Relaxed structures from a DFT study of a Si vacancy near the interface of Si3N4 on Si(001)

They can include metastable forms and reference structures, such as a clean host or a free molecule. Learned potentials proposed many of the starting structures, and made any amorphous part.

A periodic cell (H18N72Si162, charge +1, net moment 1 μB), relaxed in r2SCAN:
252
Lattice="11.5491 0 0 0 11.5491 0 0.5542 0.4135 28.1478" pbc="T T T"
N 6.936 3.611 -0.002
Si 6.559 9.005 0.027
N 6.556 10.7 0.114
N 0.043 4.876 0.213
H 0.414 5.816 0.28
N 4.145 0.289 0.596
Si 9.795 0.09 0.691
N 4.109 3.904 0.672
Si 9.739 8.509 0.923
Si 10.063 4.643 1.071
Si 2.478 11.543 1.126
Si 5.793 3.866 1.264
Si 2.892 7.8 1.382
Si 5.659 11.5 1.415
Si 1.258 2.069 1.456
Si 5.267 7.911 1.578
Si 2.937 3.64 2.011
Si 9.853 6.535 2.379
Si 6.228 1.994 2.571
Si 5.976 5.912 2.553
Si 2.213 9.743 2.596
Si 9.694 10.22 2.553
Si 10.592 2.854 2.742
Si 2.304 5.883 2.66
Si 5.755 9.775 2.934
Si 8.286 2.23 3.769
Si 4.218 2.382 3.789
Si 0.219 6.214 3.763
Si 7.965 6.152 3.79
Si 0.171 9.985 3.793
Si 7.845 9.949 3.979
Si 4.151 6.055 4.078
Si 3.883 9.942 4.22
Si 11.562 4.099 4.838
Si 7.959 4.164 5.124
Si 7.957 0.378 5.247
Si 0.2 8.056 5.205
Si 0.196 0.262 5.275
Si 3.943 0.469 5.257
Si 4.117 4.12 5.35
Si 7.907 7.986 5.264
Si 4.039 7.968 5.425
Si 1.99 4.038 6.378
Si 9.853 4.135 6.493
Si 9.839 0.257 6.642
Si 5.96 0.384 6.554
Si 6.069 4.146 6.601
Si 2.063 7.952 6.643
Si 9.842 7.971 6.592
Si 2.074 0.306 6.656
Si 6.011 7.998 6.661
Si 9.834 2.243 7.921
Si 2.041 2.253 7.938
Si 2.03 5.948 7.858
Si 9.844 6.025 7.926
Si 5.983 9.954 7.936
Si 6.002 2.248 7.977
Si 6.002 6.051 7.974
Si 2.115 9.874 7.979
Si 9.828 9.86 7.997
Si 3.994 6 9.227
Si 4.012 2.239 9.263
Si 7.929 2.226 9.319
Si 11.712 2.23 9.34
Si 0.192 5.998 9.315
Si 7.918 6.029 9.315
Si 4.054 9.862 9.304
Si 7.881 9.872 9.338
Si 0.207 9.843 9.357
Si 4.024 0.271 10.585
Si 7.911 0.278 10.63
Si 11.735 0.261 10.635
Si 4.008 4.138 10.662
Si 7.893 4.141 10.713
Si 11.734 4.133 10.734
Si 4.016 7.897 10.656
Si 7.876 7.913 10.717
Si 11.756 7.888 10.724
Si 5.952 0.289 11.922
Si 9.82 0.189 11.98
Si 2.121 0.265 11.961
Si 5.92 4.138 12.032
Si 2.127 4.133 12.089
Si 9.813 4.127 12.085
Si 2.137 7.883 12.107
Si 5.918 7.869 12.074
Si 9.81 7.851 12.08
Si 9.819 2.12 13.277
Si 5.886 2.182 13.316
Si 2.086 9.902 13.322
Si 5.972 9.912 13.257
Si 2.155 2.157 13.356
Si 9.81 9.807 13.35
Si 5.886 5.958 13.55
Si 2.153 5.978 13.592
Si 9.808 5.975 13.576
Si 7.858 2.06 14.529
Si 11.739 2.06 14.601
Si 4.053 10.045 14.573
Si 7.862 9.766 14.659
Si 11.721 9.806 14.709
Si 4.03 2.224 14.796
Si 7.816 5.877 14.909
Si 11.769 5.956 14.974
Si 4.033 5.953 15.112
Si 7.85 11.744 15.911
Si 4.127 8.238 15.975
Si 11.651 11.747 16.017
Si 4.015 0.299 16.125
Si 7.866 3.773 16.084
Si 11.721 3.822 16.104
Si 7.768 7.893 16.136
Si 11.851 7.997 16.239
Si 3.997 3.824 16.579
H 9.617 9.799 17.137
Si 9.685 0.686 17.279
Si 9.797 3.167 17.279
Si 9.745 8.307 17.291
Si 2.369 8.674 17.406
Si 6.03 11.71 17.381
Si 1.996 11.786 17.404
Si 5.908 8.537 17.474
Si 6.168 3.23 17.65
Si 1.81 3.313 17.737
N 6.079 10.143 18.178
N 2.114 10.241 18.263
N 1.627 1.64 18.484
N 6.279 1.554 18.453
N 2.781 7.426 18.564
N 5.656 7.381 18.754
N 9.804 3.987 18.881
H 6.407 6.703 18.852
H 11.59 7.17 18.902
H 6.816 10.11 18.895
N 6.646 4.328 18.964
N 1.342 4.516 18.955
Si 4.19 6.814 19.427
N 11.132 9.87 19.44
Si 9.927 11.137 19.394
N 4.023 5.081 19.459
Si 1.359 7.314 19.548
Si 9.825 8.691 19.599
Si 8.223 4.045 19.676
Si 11.332 4.236 19.763
Si 1.244 10.128 19.791
Si 0.779 1.354 20.047
N 8.746 10.051 20.109
N 10.666 0.848 20.232
Si 6.409 1.668 20.215
Si 5.371 4.284 20.214
Si 2.476 4.872 20.285
H 10.043 1.633 20.393
N 7.816 2.598 20.624
N 1.634 8.716 20.57
N 5.095 2.682 20.705
N 0.498 2.909 20.662
N 1.747 6.312 20.826
N 1.587 11.517 20.798
H 4.014 10.204 20.857
N 9.298 7.731 20.97
H 6.109 8.634 21.03
N 8.379 5.026 21.089
N 4.172 7.133 21.216
N 10.946 5.052 21.274
N 5.981 0.531 21.499
Si 2.593 7.692 21.532
Si 8.338 9.176 21.572
N 5.776 5.061 21.713
H 6.502 5.765 21.653
Si 9.581 6.122 21.672
N 6.615 9.188 21.721
N 3.08 4.348 21.847
N 3.988 10.344 21.869
Si 11.239 3.472 22.045
Si 8.279 3.575 22.004
Si 4.874 1.762 22.15
Si 2.65 11.422 22.205
Si 4.28 5.663 22.278
Si 5.696 10.538 22.281
N 3.162 1.526 22.373
N 9.771 2.768 22.385
H 11.609 8.63 22.446
H 10.944 11.559 22.696
Si 2.491 3.061 22.848
N 11.309 7.885 23.065
N 2.427 7.963 23.132
N 0.802 3.017 23.221
N 8.943 9.481 23.211
N 9.235 6.388 23.4
N 7.983 3.781 23.731
N 2.065 10.722 23.747
N 10.838 11.474 23.708
N 8.201 0.905 23.814
N 5.444 2.006 23.805
Si 9.795 8.028 23.802
Si 9.085 2.377 23.891
Si 1.11 7.323 23.938
N 4.225 5.857 24.012
N 6.033 10.786 24.007
Si 9.191 11.032 24.118
N 1.367 5.698 24.199
Si 2.655 9.161 24.305
Si 6.582 0.852 24.424
N 3.077 3.443 24.395
H 4.425 7.849 24.355
Si 8.387 5.302 24.497
H 0.608 5.197 24.656
N 4.285 8.78 24.743
Si 0.734 11.409 24.651
Si 11.949 2.65 24.823
Si 2.832 5.091 24.836
N 7.027 6.233 24.973
N 10.239 2.441 25.084
Si 4.468 2.726 25.073
Si 5.493 5.537 25.129
N 1.406 8.333 25.324
Si 5.553 9.734 25.301
N 1.266 1.33 25.382
N 10.05 8.313 25.536
N 8.783 10.798 25.806
N 5.243 4.021 25.887
N 11.95 3.96 25.938
N 9.187 4.904 26.012
N 11.801 10.594 26.034
N 6.611 1.021 26.18
Si 11.623 8.911 26.192
N 3.91 1.616 26.264
Si 10.297 3.663 26.251
N 6.972 8.798 26.305
Si 8.797 9.188 26.324
Si 6.76 7.019 26.521
N 2.836 5.078 26.609
N 4.824 10.539 26.59
N 5.202 6.393 26.697
Si 2.269 1.448 26.763
Si 5.076 0.616 27.017
H 3.997 10.084 26.954
Si 8.038 11.921 26.996
Si 1.438 4.31 27.24
Si 4.457 4.912 27.215
H 10.141 3.232 27.642
Si 8.707 5.13 27.694
N 7.867 6.606 27.73
Si 12.093 10.865 27.691
N 2.141 11.566 27.787
N 9.197 1.173 27.894
N 1.762 2.725 27.856
N 11.64 9.123 27.962
H 7.747 3.044 28.059
H 8.406 7.367 28.124
H 3.004 8.273 28.108
N 8.856 9.072 28.052

A periodic cell (H18N72Si162), relaxed in r2SCAN:
252
Lattice="11.5491 0 0 0 11.5491 0 0.5542 0.4135 28.1478" pbc="T T T"
Si 6.561 9.009 0.047
N 6.546 10.704 0.114
N 0.042 4.88 0.214
H 0.399 5.826 0.267
N 4.142 0.29 0.602
Si 9.788 0.076 0.706
N 4.113 3.905 0.674
Si 9.742 8.513 0.937
Si 10.063 4.627 1.082
Si 2.47 11.55 1.143
Si 5.797 3.869 1.271
Si 2.884 7.816 1.403
Si 5.656 11.507 1.425
Si 1.253 2.075 1.474
Si 5.262 7.917 1.591
Si 2.941 3.638 2.021
Si 9.856 6.532 2.38
Si 6.236 2 2.583
Si 5.976 5.916 2.562
Si 2.188 9.758 2.619
Si 9.721 10.22 2.575
Si 2.299 5.886 2.666
Si 10.623 2.848 2.782
Si 5.76 9.781 2.944
Si 8.302 2.227 3.78
Si 4.218 2.381 3.796
Si 0.218 6.223 3.777
Si 7.969 6.154 3.793
Si 0.179 10.067 3.872
Si 7.853 9.959 3.982
Si 4.148 6.059 4.083
Si 3.882 9.954 4.221
Si 11.563 4.084 4.822
Si 0.19 0.573 5.08
Si 7.962 4.163 5.125
Si 0.202 8.084 5.189
Si 7.981 0.378 5.267
Si 3.921 0.473 5.276
Si 7.913 7.992 5.264
Si 4.114 4.122 5.353
Si 4.034 7.976 5.425
Si 1.981 4.035 6.373
Si 5.96 0.384 6.546
Si 9.861 4.123 6.49
Si 9.927 0.25 6.584
Si 1.985 0.305 6.591
Si 6.07 4.146 6.6
Si 2.054 7.957 6.641
Si 9.853 7.974 6.59
Si 6.011 8.002 6.656
Si 2.029 5.949 7.848
Si 2.039 2.231 7.912
Si 9.837 2.216 7.899
Si 9.848 6.021 7.913
Si 2.108 9.9 7.949
Si 5.982 9.959 7.932
Si 6.002 2.245 7.974
Si 6.003 6.053 7.969
Si 9.835 9.882 7.972
Si 4.005 2.236 9.249
Si 3.992 6.002 9.22
Si 7.937 2.222 9.306
Si 11.714 2.23 9.323
Si 0.193 5.998 9.308
Si 7.923 6.029 9.306
Si 0.209 9.842 9.341
Si 4.042 9.866 9.284
Si 7.892 9.875 9.32
Si 4.023 0.27 10.574
Si 7.912 0.276 10.62
Si 11.735 0.26 10.621
Si 4.006 4.135 10.649
Si 4.016 7.902 10.645
Si 7.895 4.138 10.701
Si 11.734 4.129 10.723
Si 7.879 7.918 10.704
Si 11.756 7.891 10.713
Si 5.952 0.288 11.913
Si 9.822 0.19 11.971
Si 2.12 0.265 11.952
Si 5.92 4.137 12.021
Si 2.126 4.133 12.08
Si 9.814 4.126 12.076
Si 2.137 7.884 12.098
Si 5.919 7.871 12.062
Si 9.811 7.853 12.071
Si 5.973 9.912 13.249
Si 9.819 2.119 13.271
Si 2.155 2.157 13.348
Si 5.886 2.181 13.307
Si 9.81 9.809 13.343
Si 2.086 9.902 13.315
Si 5.887 5.958 13.539
Si 2.153 5.978 13.584
Si 9.808 5.976 13.567
Si 7.858 2.061 14.525
Si 11.739 2.061 14.596
Si 4.054 10.044 14.567
Si 7.863 9.768 14.654
Si 11.722 9.807 14.704
Si 4.031 2.223 14.79
Si 7.816 5.878 14.902
Si 11.769 5.956 14.967
Si 4.034 5.954 15.103
Si 7.849 11.745 15.908
Si 4.126 8.238 15.971
Si 11.652 11.748 16.013
Si 4.015 0.3 16.12
Si 7.866 3.774 16.081
Si 11.721 3.823 16.101
Si 7.768 7.893 16.132
Si 11.851 7.998 16.234
Si 3.998 3.824 16.573
H 9.618 9.8 17.139
Si 9.686 0.687 17.275
Si 9.797 3.168 17.277
Si 9.745 8.308 17.288
Si 2.368 8.673 17.403
Si 6.03 11.711 17.379
Si 1.996 11.787 17.402
Si 5.907 8.537 17.47
Si 6.168 3.231 17.648
Si 1.81 3.315 17.735
N 6.079 10.144 18.176
N 2.114 10.241 18.262
N 1.627 1.64 18.484
N 6.278 1.555 18.454
N 2.782 7.428 18.564
H 6.405 6.703 18.85
N 5.656 7.383 18.754
N 9.804 3.987 18.881
H 11.591 7.173 18.903
H 6.817 10.11 18.89
N 6.645 4.329 18.965
N 1.343 4.516 18.957
Si 4.19 6.816 19.428
N 11.133 9.871 19.439
Si 9.927 11.138 19.391
N 4.023 5.083 19.46
Si 1.361 7.317 19.548
Si 9.825 8.692 19.598
Si 8.224 4.045 19.677
Si 11.332 4.236 19.764
Si 1.245 10.129 19.791
Si 0.78 1.355 20.047
N 8.747 10.053 20.108
N 10.667 0.848 20.231
Si 6.408 1.669 20.216
Si 5.371 4.285 20.215
Si 2.477 4.874 20.286
H 10.045 1.633 20.395
N 7.815 2.599 20.624
N 1.636 8.717 20.57
N 5.095 2.684 20.708
N 0.497 2.909 20.662
N 1.747 6.314 20.826
N 1.589 11.518 20.798
H 4.016 10.213 20.858
N 9.298 7.732 20.968
H 6.113 8.645 21.023
N 8.38 5.027 21.09
N 4.171 7.134 21.217
N 10.946 5.052 21.275
N 5.98 0.533 21.5
Si 2.592 7.694 21.535
Si 8.341 9.179 21.573
N 5.775 5.063 21.713
H 6.501 5.767 21.656
Si 9.582 6.124 21.674
N 6.617 9.192 21.72
N 3.079 4.349 21.847
N 3.989 10.347 21.871
Si 11.239 3.471 22.048
Si 8.28 3.575 22.005
Si 4.875 1.764 22.155
Si 2.65 11.424 22.21
Si 4.279 5.664 22.281
Si 5.697 10.541 22.286
N 3.162 1.528 22.373
N 9.772 2.767 22.385
H 11.609 8.638 22.46
H 10.945 11.558 22.702
Si 2.491 3.063 22.851
N 11.307 7.884 23.067
N 2.425 7.966 23.134
N 0.803 3.017 23.223
N 8.945 9.484 23.21
N 9.233 6.39 23.4
N 7.983 3.783 23.729
N 2.064 10.724 23.749
N 10.839 11.474 23.714
N 8.201 0.908 23.816
N 5.443 2.005 23.808
Si 9.794 8.03 23.808
Si 9.085 2.379 23.894
Si 1.11 7.324 23.942
N 4.225 5.858 24.013
N 6.035 10.787 24.01
Si 9.191 11.034 24.125
N 1.368 5.699 24.201
Si 2.654 9.162 24.31
Si 6.582 0.853 24.431
N 3.079 3.445 24.395
H 4.426 7.85 24.357
Si 8.386 5.304 24.501
H 0.612 5.199 24.669
N 4.286 8.783 24.741
Si 0.734 11.413 24.661
Si 11.951 2.653 24.829
Si 2.832 5.091 24.842
N 7.026 6.236 24.971
N 10.241 2.446 25.083
Si 4.467 2.725 25.08
Si 5.493 5.54 25.134
N 1.403 8.336 25.325
Si 5.554 9.735 25.308
N 1.269 1.334 25.386
N 10.047 8.318 25.538
N 8.778 10.799 25.807
N 5.243 4.023 25.888
N 11.952 3.965 25.939
N 9.186 4.907 26.01
N 11.803 10.595 26.04
N 6.609 1.024 26.183
Si 11.622 8.914 26.2
N 3.907 1.619 26.271
Si 10.298 3.668 26.255
N 6.968 8.801 26.304
Si 8.792 9.191 26.332
Si 6.76 7.024 26.523
N 2.838 5.078 26.611
N 4.815 10.546 26.585
N 5.202 6.394 26.696
Si 2.266 1.451 26.778
Si 5.074 0.619 27.027
H 4.002 10.083 26.967
Si 8.036 11.923 27.005
Si 1.437 4.311 27.249
Si 4.459 4.912 27.222
H 10.139 3.227 27.641
Si 8.715 5.137 27.702
N 7.872 6.612 27.724
Si 12.089 10.865 27.704
N 2.139 11.567 27.794
N 9.199 1.169 27.898
N 1.756 2.729 27.863
N 11.638 9.119 27.964
H 7.755 3.053 28.07
N 7.49 4.033 28.145
H 8.401 7.372 28.133
H 3.007 8.286 28.125
N 8.855 9.08 28.058

A periodic cell (H18N72Si162, charge -1, net moment 1 μB), relaxed in r2SCAN:
252
Lattice="11.5491 0 0 0 11.5491 0 0.5542 0.4135 28.1478" pbc="T T T"
H 2.445 7.844 0.016
Si 6.551 8.981 0.07
N 6.517 10.672 0.107
N 0.009 4.859 0.185
H 0.356 5.804 0.297
N 4.122 0.272 0.592
Si 9.756 0.432 0.697
N 4.108 3.894 0.669
Si 10.015 4.533 0.991
Si 9.73 8.454 0.969
Si 2.444 11.554 1.135
Si 5.794 3.842 1.259
Si 2.877 7.802 1.443
Si 5.638 11.486 1.415
Si 1.238 2.088 1.465
Si 5.26 7.892 1.62
Si 10.313 2.333 2.032
Si 2.932 3.627 2.023
Si 9.886 6.387 2.386
Si 9.697 10.239 2.451
Si 6.219 1.981 2.584
Si 5.991 5.884 2.574
Si 2.18 9.765 2.627
Si 2.312 5.859 2.7
Si 5.772 9.774 2.952
Si 8.334 2.193 3.707
Si 4.216 2.395 3.811
Si 0.239 6.08 3.835
Si 7.996 6.116 3.801
Si 0.133 10.054 3.824
Si 7.898 9.944 3.948
Si 4.171 6.043 4.104
Si 3.887 9.955 4.222
Si 0.248 3.988 5.073
Si 8.074 4.125 5.114
Si 8.003 0.364 5.231
Si 0.226 0.509 5.158
Si 0.213 8.043 5.164
Si 7.942 7.983 5.247
Si 3.954 0.476 5.281
Si 4.181 4.123 5.397
Si 4.058 7.976 5.43
Si 6 0.388 6.543
Si 2.112 4.112 6.546
Si 9.955 4.128 6.534
Si 2.047 0.334 6.635
Si 9.918 0.274 6.603
Si 6.166 4.136 6.594
Si 2.071 7.964 6.638
Si 6.046 8 6.65
Si 9.877 7.964 6.588
Si 9.865 2.229 7.937
Si 2.113 6.016 7.946
Si 9.877 6.029 7.942
Si 6.018 9.959 7.928
Si 2.103 2.246 7.984
Si 6.046 2.245 7.982
Si 6.056 6.052 7.969
Si 2.138 9.903 7.958
Si 9.864 9.88 7.967
Si 4.066 2.233 9.29
Si 7.966 2.224 9.332
Si 0.226 6.016 9.337
Si 4.071 6.035 9.272
Si 7.957 6.045 9.33
Si 0.234 9.849 9.347
Si 4.08 9.868 9.291
Si 7.922 9.878 9.325
Si 0.199 2.23 9.353
Si 0.215 0.259 10.64
Si 4.066 0.263 10.596
Si 7.941 0.273 10.635
Si 0.214 4.138 10.743
Si 4.048 4.146 10.674
Si 7.921 4.147 10.718
Si 0.233 7.905 10.735
Si 4.071 7.926 10.682
Si 7.905 7.93 10.725
Si 5.987 0.282 11.936
Si 9.848 0.189 11.986
Si 2.153 0.264 11.963
Si 5.953 4.145 12.046
Si 2.158 4.138 12.094
Si 9.839 4.132 12.091
Si 2.17 7.893 12.11
Si 5.958 7.891 12.098
Si 9.837 7.863 12.09
Si 9.84 2.122 13.279
Si 5.91 2.183 13.32
Si 2.113 9.906 13.33
Si 6.006 9.922 13.285
Si 2.179 2.159 13.356
Si 9.832 9.813 13.364
Si 2.177 5.985 13.595
Si 5.912 5.967 13.559
Si 9.829 5.982 13.581
Si 7.88 2.06 14.533
Si 11.761 2.062 14.601
Si 4.076 10.048 14.585
Si 7.889 9.77 14.681
Si 11.746 9.811 14.715
Si 4.05 2.224 14.799
Si 7.838 5.881 14.918
Si 11.791 5.96 14.976
Si 4.053 5.959 15.117
Si 7.867 11.749 15.921
Si 4.141 8.241 15.987
Si 11.668 11.752 16.022
Si 4.027 0.302 16.132
Si 7.875 3.774 16.086
Si 11.732 3.825 16.104
Si 7.782 7.892 16.151
Si 11.866 8.001 16.243
Si 4.005 3.827 16.579
H 9.633 9.802 17.142
Si 9.701 0.692 17.284
Si 9.805 3.171 17.279
Si 9.76 8.311 17.295
Si 2.378 8.679 17.412
Si 6.041 11.713 17.383
Si 2.007 11.792 17.412
Si 5.919 8.54 17.488
Si 6.17 3.234 17.648
Si 1.815 3.317 17.74
N 6.092 10.149 18.186
N 2.122 10.246 18.271
N 1.635 1.644 18.491
N 6.279 1.559 18.452
N 2.787 7.433 18.572
N 5.66 7.393 18.776
N 9.804 3.996 18.877
H 6.408 6.712 18.876
H 11.597 7.174 18.898
H 6.832 10.119 18.899
N 6.642 4.336 18.961
N 1.343 4.522 18.955
Si 4.189 6.823 19.442
N 11.135 9.874 19.44
Si 9.93 11.139 19.395
N 4.021 5.09 19.459
Si 1.362 7.321 19.551
Si 9.827 8.695 19.601
Si 8.221 4.049 19.669
Si 11.33 4.243 19.762
Si 1.245 10.132 19.796
Si 0.779 1.357 20.051
N 8.749 10.055 20.108
N 10.667 0.849 20.235
Si 6.403 1.669 20.213
Si 5.367 4.289 20.214
Si 2.474 4.879 20.285
H 10.043 1.632 20.405
N 7.811 2.599 20.609
N 1.632 8.719 20.573
N 5.091 2.686 20.702
N 0.49 2.913 20.654
N 1.74 6.315 20.828
H 4 10.226 20.849
N 1.583 11.519 20.801
N 9.292 7.732 20.961
H 6.12 8.663 20.98
N 8.375 5.027 21.081
N 4.158 7.135 21.227
N 10.939 5.054 21.272
N 5.969 0.529 21.489
Si 2.578 7.695 21.548
Si 8.336 9.177 21.575
N 5.769 5.068 21.709
H 6.497 5.77 21.659
Si 9.575 6.127 21.673
N 6.611 9.192 21.701
N 3.076 4.347 21.839
N 3.977 10.346 21.864
Si 11.229 3.47 22.041
Si 8.275 3.572 21.992
Si 4.865 1.761 22.148
Si 2.64 11.422 22.218
Si 4.272 5.662 22.282
Si 5.686 10.533 22.279
N 3.153 1.528 22.36
N 9.761 2.758 22.368
H 11.592 8.656 22.493
H 10.923 11.543 22.699
Si 2.485 3.062 22.844
N 11.29 7.88 23.073
N 2.403 7.974 23.143
N 0.798 3.017 23.206
N 8.931 9.475 23.209
N 9.216 6.389 23.392
N 7.965 3.772 23.705
N 10.821 11.461 23.711
N 8.184 0.897 23.817
N 5.426 1.996 23.799
Si 9.779 8.026 23.823
N 2.05 10.726 23.751
Si 9.07 2.367 23.88
N 4.209 5.854 24.006
Si 1.092 7.334 23.961
N 6.018 10.769 23.998
Si 9.174 11.022 24.138
N 1.357 5.707 24.199
H 4.412 7.846 24.329
Si 2.64 9.167 24.323
Si 6.557 0.835 24.426
N 3.069 3.444 24.386
Si 8.358 5.297 24.478
H 0.605 5.2 24.67
N 4.274 8.77 24.73
Si 0.713 11.415 24.667
Si 11.945 2.655 24.812
Si 2.818 5.09 24.838
N 7 6.231 24.947
N 10.239 2.448 25.05
Si 4.45 2.713 25.078
Si 5.474 5.529 25.128
N 1.382 8.357 25.337
Si 5.539 9.721 25.309
N 1.259 1.339 25.371
N 10.037 8.317 25.547
N 8.747 10.777 25.808
N 5.23 4.011 25.879
N 11.943 3.97 25.911
N 9.158 4.893 25.97
N 11.766 10.624 26.05
N 6.554 0.986 26.163
Si 10.284 3.667 26.223
Si 11.607 8.948 26.229
N 3.881 1.608 26.26
N 6.945 8.788 26.302
Si 8.776 9.176 26.351
Si 6.737 7.018 26.506
N 2.828 5.078 26.601
N 4.766 10.528 26.566
N 5.183 6.383 26.683
Si 2.243 1.446 26.777
Si 5.034 0.595 27.016
H 3.972 10.044 26.966
Si 7.985 11.913 26.993
Si 1.426 4.307 27.229
Si 4.447 4.9 27.221
H 10.159 3.232 27.606
Si 8.68 5.114 27.659
N 7.844 6.589 27.698
Si 11.985 10.956 27.733
N 9.062 1.284 27.816
N 1.757 2.737 27.846
N 2.097 11.574 27.796
N 11.588 9.17 27.98
H 7.786 3.021 28.071
N 7.479 3.998 28.13
H 8.383 7.346 28.105
N 8.833 9.033 28.073
